Relaxed structures: amorphous Al42Si38Hf20 oxide

A learned potential made each cell by melting and quenching, and DFT then relaxed it at 0 K.

A cell of the glass, with its volume free (Al16Hf7O66Si14), relaxed in r2SCAN+rVV10:
103
Lattice="11.0297 0 0 0 11.0297 0 0 0 11.0297" pbc="T T T"
O 4.501 3.681 0.015
Al 1.453 6.31 0.083
Hf 5.416 10.154 0.055
Al 10.96 10.206 0.285
O 2.461 2.083 0.433
O 6.457 5.344 0.369
O 7.543 7.603 0.406
O 5.786 1.176 0.526
O 9.315 9.435 0.499
O 1.685 9.853 0.608
Al 2.977 3.724 0.828
Si 7.172 1.839 1.205
Al 2.603 8.494 1.329
Si 6.889 6.511 1.405
O 4.229 9.26 1.421
O 6.699 9.729 1.58
O 1.446 7.041 1.711
O 8.078 0.774 1.995
O 3.247 4.77 2.126
O 10.628 10.714 2.053
O 6.973 3.082 2.178
O 5.701 7.146 2.245
O 7.957 5.838 2.466
Hf 8.591 10.01 2.472
Al 5.627 8.824 2.718
O 9.967 7.738 3.11
O 2.074 8.956 3.141
O 0.692 4.764 3.248
Al 7.46 4.29 3.281
Si 2.341 4.719 3.411
O 10.76 2.261 3.452
Al 10.874 0.543 3.569
O 3.376 0.689 3.626
Hf 0.838 7.434 3.556
O 7.327 8.988 3.813
O 9.221 4.424 3.999
Al 9.151 6.337 3.955
O 2.633 3.284 4.07
Si 10.73 3.7 4.143
O 4.559 9.158 4.083
Al 2.885 10.139 4.176
O 6.072 4.594 4.286
O 2.629 6.112 4.25
O 9.31 10.997 4.341
Si 3.382 1.939 4.616
O 1.102 10.995 4.698
O 4.905 2.296 4.968
O 10.734 6.372 5.1
O 7.941 6.769 5.105
Si 7.638 8.316 5.319
Si 5.425 3.753 5.484
O 0.321 3.584 5.637
O 1.212 8.2 5.841
Al 4.77 8.723 5.772
Al 3.351 6.024 5.882
O 9.007 9.006 5.908
Si 9.089 10.628 5.949
O 2.53 1.744 6.021
O 3.27 9.735 6.014
O 4.02 4.437 6.136
Al 1.047 0.774 6.335
O 6.401 8.721 6.254
Si 0.501 6.781 6.44
O 6.549 3.504 6.561
O 4.17 7.314 6.65
O 10.371 0.177 6.742
O 1.778 5.77 6.669
O 7.847 0.093 6.847
Hf 1.823 3.579 7
Si 2.044 9.163 6.95
O 1.45 10.524 7.539
O 10.696 7.208 7.707
O 0.737 1.835 7.9
Al 7.009 2.902 8.042
O 2.233 8.227 8.212
O 8.651 3.052 8.457
O 0.927 4.325 8.511
Al 7.646 0.116 8.573
Al 10.998 0.145 8.571
O 6.292 1.285 8.632
O 3.135 2.71 8.726
Hf 3.876 7.516 9.067
O 9.281 0.704 9.24
Si 10.487 7.88 9.164
O 6.065 3.649 9.291
O 8.861 7.956 9.271
O 4.697 5.779 9.368
O 10.873 9.481 9.405
O 5.059 8.873 9.597
Hf 4.672 2.029 9.754
Si 9.099 2.307 9.797
Hf 1.141 2.879 9.789
O 7.314 9.973 9.915
O 3.832 0.19 10.202
O 0.708 0.608 10.23
Si 5.484 4.763 10.29
O 0.101 6.981 10.3
O 10.371 2.903 10.525
Si 8.22 8.725 10.524
O 2.87 7.389 10.81
O 7.914 2.276 10.871
Al 2.297 0.359 11.013
O 1.733 4.576 10.976

A cell of the glass, with its volume free (Al16Hf8O66Si13), relaxed in r2SCAN+rVV10:
103
Lattice="10.7195 0 0 0 10.7195 0 0 0 10.7195" pbc="T T T"
O 4.022 2.118 0.055
O 5.864 7.458 0.141
O 2.116 0.309 0.173
O 0.823 4.831 0.287
O 10.07 10.167 0.354
O 3.425 5.48 0.587
Si 7.264 6.675 0.618
O 4.104 9.699 0.66
O 7.313 2.929 0.947
Si 8.901 3.092 0.997
O 8.286 7.835 1.07
O 9.589 1.614 1.236
Al 4.934 8.33 1.359
Hf 3.433 0.791 1.632
O 0.838 6.84 1.696
O 4.973 3.961 1.881
O 6.847 5.874 1.939
O 9.544 4.192 1.997
Al 0.346 5.084 1.991
Al 9.771 10.696 2.03
Al 6.1 2.626 2.091
O 5.553 0.942 2.207
Al 3.685 5.224 2.348
O 3.7 7.485 2.365
O 8.038 10.389 2.523
O 2.454 2.154 2.569
O 6.073 9.012 2.554
Al 8.14 8.523 2.665
O 9.953 8.816 2.697
O 1.964 4.655 2.913
Si 0.253 7.613 3.014
O 3.155 10.059 3.019
Si 6.467 10.545 3
Al 6.285 4.899 3.261
O 0.007 0.416 3.39
Si 3.045 8.54 3.486
O 6.81 3.149 3.598
Si 1.987 3.165 3.726
O 10.182 6.337 3.66
O 4.689 5.407 3.929
O 1.531 8.1 3.862
O 0.433 2.882 4.126
O 7.889 7.788 4.26
Si 10.461 1.465 4.534
O 6.454 0.113 4.568
O 7.377 5.193 4.651
O 8.844 1.749 4.801
Al 8.839 6.194 4.837
O 3.874 8.364 4.875
O 2.964 3.12 4.955
Al 7.999 3.468 4.965
O 9.461 4.475 5.572
Al 4.741 5.363 5.731
Al 7.515 0.835 5.777
O 0.261 0.902 5.958
Hf 7.024 8.094 6.111
Si 3.409 8.856 6.338
O 2.292 9.997 6.274
O 7.283 2.559 6.403
O 3.096 5.285 6.399
O 0.611 6.18 6.42
O 5.557 6.761 6.422
O 5.007 3.757 6.472
O 8.676 6.92 6.474
Al 2.871 3.402 6.719
Si 10.622 4.696 6.689
O 7.684 10.037 6.702
O 1.062 3.651 6.879
Si 1.439 0.485 6.955
O 4.837 9.16 7.113
O 2.588 1.624 7.194
Si 2.053 6.228 7.186
O 2.732 7.684 7.208
O 5.398 1.255 7.345
Si 5.941 2.784 7.384
O 9.912 4.904 8.179
O 7.159 7.843 8.156
Al 5.09 10.554 8.232
O 0.852 0.262 8.465
Al 7.894 9.915 8.528
O 3.376 3.46 8.628
Hf 8.924 6.779 8.584
O 1.84 5.746 8.706
O 8.613 0.776 8.811
Hf 5.238 7.495 8.76
O 6.137 3.28 8.893
O 9.278 8.834 8.87
O 3.475 10.455 8.95
O 4.92 5.667 8.961
Hf 2.618 1.679 9.293
O 6.277 9.893 9.254
O 0.891 2.595 9.507
Al 0.072 4.153 9.592
O 3.523 7.982 9.765
Hf 10.122 1.167 9.876
O 10.498 6.967 9.875
O 7.818 5.931 10.022
Hf 4.662 4.034 10.055
O 9.372 3.243 10.161
Al 10.408 8.697 10.218
Si 2.895 9.532 10.235
Hf 1.879 6.596 10.496
O 1.461 8.701 10.463

A cell of the glass, with its volume free (Al16Hf7O66Si14), relaxed in r2SCAN+rVV10:
103
Lattice="10.6913 0 0 0 10.6913 0 0 0 10.6913" pbc="T T T"
Si 10.351 9.043 0.021
O 3.407 7.737 0.181
Al 10.305 4.217 0.261
Hf 5.159 6.825 0.337
O 8.251 4.443 0.444
O 7.288 7.023 0.431
O 7.042 1.937 0.456
O 4.309 2.447 0.845
O 7.214 9.995 0.861
Al 8.021 8.482 1.037
O 1.203 1.846 1.094
O 2.893 10.407 1.159
O 5.817 4.653 1.442
Si 7.467 0.718 1.548
O 9.738 8.939 1.611
O 1.862 6.1 1.682
Si 1.981 0.768 1.92
Si 7.415 4.507 1.877
O 8.99 0.914 2.031
Al 4.461 3.693 2.037
O 0.033 4.187 1.954
O 5.255 7.095 2.324
Si 1.268 4.957 2.571
Al 9.937 10.324 2.688
O 2.645 3.885 2.752
O 7.666 5.795 2.811
O 6.508 0.813 2.879
O 7.799 3.294 2.869
O 0.966 10.564 2.867
O 7.468 8.207 3.095
O 2.854 1.435 3.281
Si 6.496 6.81 3.292
O 5.14 2.825 3.387
Al 4.809 1.037 3.493
O 2.056 7.883 3.8
O 4.315 10.087 3.895
Si 2.419 2.887 4.088
O 1.1 5.41 4.117
O 9.213 9.934 4.242
Hf 7.088 2.298 4.4
Hf 2.379 9.679 4.363
Si 7.963 8.853 4.543
O 0.951 2.697 4.718
O 5.976 6.291 4.752
Si 1.92 6.631 4.809
O 3.398 3.425 5.198
O 3.405 6.149 5.195
O 6.67 9.493 5.194
O 5.345 1.241 5.265
O 8.664 7.73 5.432
O 0.864 10.247 5.54
O 8.238 1.142 5.647
Al 5.087 10.103 5.7
Al 9.843 0.11 5.839
Si 4.828 6.217 5.94
O 6.661 3.315 6.103
O 9.483 3.578 6.064
O 1.072 7.14 6.052
Si 0.231 2.897 6.225
O 3.338 9.681 6.163
Hf 4.553 2.809 6.598
O 0.046 1.377 6.809
O 5.019 7.553 6.818
O 3.267 1.399 6.969
O 4.878 4.95 7.019
Al 8.119 3.399 7.133
Al 8.903 8.104 7.102
O 8.89 9.902 7.123
Al 7.555 0.435 7.225
O 1.187 3.684 7.278
Hf 1.895 0.034 7.419
O 5.876 10.44 7.406
Si 0.889 7.438 7.625
O 10.022 6.994 7.926
O 0.878 9.028 7.889
O 7.63 7.451 8.046
O 7.865 1.917 8.208
Al 5.946 7.472 8.258
O 1.995 6.624 8.44
O 3.522 3.467 8.459
O 8.274 4.44 8.559
Si 1.914 3.257 8.686
Al 4.89 10.072 8.871
O 1.499 1.687 8.996
Al 4.771 4.681 8.966
O 3.115 9.959 8.999
O 5.937 5.992 9.223
O 5.929 3.333 9.484
Hf 8.528 6.296 9.543
O 5.454 8.544 9.527
O 5.208 0.753 9.785
Al 7.957 3.044 9.755
O 1.365 4.125 9.968
O 9.056 8.348 10.086
O 9.722 2.695 10.192
Al 0.313 1.517 10.312
O 10.557 10.567 10.335
O 3.833 5.314 10.394
O 10.342 5.898 10.384
Hf 1.924 6.248 10.394
Si 5.463 2.11 10.481
O 1.094 8.329 10.612
Al 2.651 9.251 10.55

A cell of the glass, with its volume free (Al16Hf7O66Si14), relaxed in r2SCAN+rVV10:
103
Lattice="10.9821 0 0 0 10.9821 0 0 0 10.9821" pbc="T T T"
O 0.001 0.074 0.496
O 1.624 6.992 0.457
O 5.564 6.05 0.81
Al 2.321 8.611 0.754
O 2.555 0.88 0.936
O 4 8.017 0.93
Al 7.675 2.535 1.013
O 8.049 4.235 1.349
O 10.523 5.897 1.522
O 8.828 10.16 1.479
O 9.294 2.081 1.652
Al 6.995 5.592 1.725
O 6.21 2.097 1.836
O 8.123 6.964 1.756
Al 1.377 5.972 1.895
Al 9.999 0.513 2.059
O 1.078 4.096 2.161
Hf 10.048 3.958 2.27
O 3.182 5.486 2.263
O 2 9.53 2.317
Al 8.047 8.742 2.439
O 6.194 8.49 2.512
Si 9.564 6.707 2.561
O 3.572 2.479 2.747
Hf 2.529 0.449 2.806
O 0.579 1.171 2.933
Hf 4.656 6.779 2.852
Si 5.113 1.956 2.965
Al 2.647 3.966 2.966
O 9.725 8.214 3.019
O 4.683 0.346 3.186
O 6.084 5.557 3.199
O 1.305 6.985 3.345
O 9.368 5.439 3.606
O 9.414 0.536 3.935
O 3.936 8.509 3.944
Hf 5.63 9.676 4.037
O 7.712 9.667 3.981
O 10.003 3.209 4.128
O 5.617 2.628 4.348
Hf 1.648 8.598 4.329
Al 10.697 1.664 4.393
O 2.33 4.095 4.648
O 2.006 10.827 4.761
Si 8.364 10.785 4.937
O 3.873 6.253 4.996
O 6.885 0.564 5.204
Al 8.974 4.322 5.254
O 6.031 7.695 5.262
O 10.96 8.966 5.332
O 7.649 5.396 5.537
Si 6.571 2.171 5.56
O 7.968 2.85 5.731
Si 3.063 5.04 5.731
Al 4.265 7.867 5.771
O 8.509 7.882 5.773
O 4.872 9.913 5.921
O 0.37 1.502 6.026
Si 7.263 6.849 5.967
Si 1.791 0.589 6.198
Si 10.056 7.995 6.241
O 2.579 8.399 6.151
O 3.017 1.642 6.313
O 4.216 4.097 6.442
O 10.719 6.584 6.4
O 8.994 10.516 6.351
O 10.172 4.121 6.583
O 5.497 1.952 6.869
O 2.109 5.532 6.906
Si 3.991 2.676 7.106
Al 10.646 2.626 7.339
Al 0.424 5.259 7.32
O 1.625 10.627 7.459
Hf 5.611 10.841 7.488
O 6.886 6.697 7.58
O 4.554 7.916 7.602
O 9.842 8.546 7.847
Al 8.567 9.876 7.925
O 1.084 3.373 7.996
O 6.873 9.221 7.973
O 7.401 0.659 8.065
Hf 2.755 9.099 8.082
Si 6.022 7.827 8.311
O 9.626 1.993 8.524
O 3.562 2.709 8.654
O 4.216 10.426 8.684
O 1.56 7.806 8.914
O 0.189 5.853 9.015
Al 10.777 7.593 9.115
Si 8.409 1.23 9.188
Si 2.053 3.039 9.271
O 9.008 10.646 9.525
O 1.446 1.58 9.76
Al 1.923 6.084 9.839
O 3.678 6.417 9.793
O 5.889 7.788 9.907
O 2.051 4.306 10.231
O 7.682 1.931 10.396
O 2.038 9.835 10.415
O 10.114 8.286 10.529
Si 1.529 0.361 10.81
Si 4.74 7.024 10.799
Al 9.715 9.856 10.945
